Relaxed structures from a DFT study of the reaction CO* → C* + O* on Al/Ni-terminated NiAl(110) precovered with 4.3 CO per nm²

They can include metastable forms and reference structures, such as a clean host or a free molecule. Learned potentials proposed many of the starting structures, and made any amorphous part.

A slab (Al32C4Ni32O4), relaxed in rev-vdW-DF2 with the first 32 atoms held:
72
Lattice="9.9787 0 0 -3.3262 9.408 0 0 0 22.5" pbc="T T F"
Ni 0 0 6
Al 2.495 0 6
Ni 4.989 0 6
Al 7.484 0 6
Al -0.832 2.352 6
Ni 1.663 2.352 6
Al 4.158 2.352 6
Ni 6.652 2.352 6
Ni -1.663 4.704 6
Al 0.832 4.704 6
Ni 3.326 4.704 6
Al 5.821 4.704 6
Al -2.495 7.056 6
Ni 0 7.056 6
Al 2.495 7.056 6
Ni 4.989 7.056 6
Al 0.832 1.176 8.037
Ni 3.326 1.176 8.037
Al 5.821 1.176 8.037
Ni 8.316 1.176 8.037
Ni 0 3.528 8.037
Al 2.495 3.528 8.037
Ni 4.989 3.528 8.037
Al 7.484 3.528 8.037
Al -0.832 5.88 8.037
Ni 1.663 5.88 8.037
Al 4.158 5.88 8.037
Ni 6.653 5.88 8.037
Ni -1.663 8.232 8.037
Al 0.832 8.232 8.037
Ni 3.326 8.232 8.037
Al 5.821 8.232 8.037
Ni 0.013 7.064 10.005
Al 2.512 7.063 10.03
Al 4.141 9.401 10.03
Ni 6.64 9.399 10.006
Al 2.499 0.017 10.053
Ni 4.961 0.012 10.067
Ni 1.658 2.343 10.118
Al 4.146 2.348 10.104
Al -0.832 2.37 10.068
Ni 6.615 2.359 10.057
Ni -1.657 4.712 10.118
Al 0.833 4.686 10.068
Ni 3.365 4.697 10.057
Al 5.833 4.708 10.104
Ni 5.018 7.044 10.067
Al 7.48 7.039 10.054
Ni 8.27 1.143 11.95
Ni 1.709 5.912 11.95
Ni -1.663 8.232 11.925
Ni 3.327 8.232 11.978
Al 0.754 1.124 12.088
Al 5.833 1.134 12.131
Al 7.484 3.485 12.085
Al 2.495 3.57 12.085
Al -0.753 5.932 12.088
Al 4.146 5.922 12.131
Al 0.854 8.194 12.136
Al 5.8 8.27 12.136
Ni 3.245 1.129 12.19
Ni 0.001 3.528 12.223
Ni 4.989 3.528 12.2
Ni 6.734 5.925 12.191
C 3.112 1.027 13.949
C 0.003 3.528 13.99
C 4.99 3.526 13.969
C 6.87 6.022 13.95
O 3.013 0.942 15.098
O 0.005 3.528 15.145
O 4.99 3.524 15.124
O 6.971 6.103 15.099
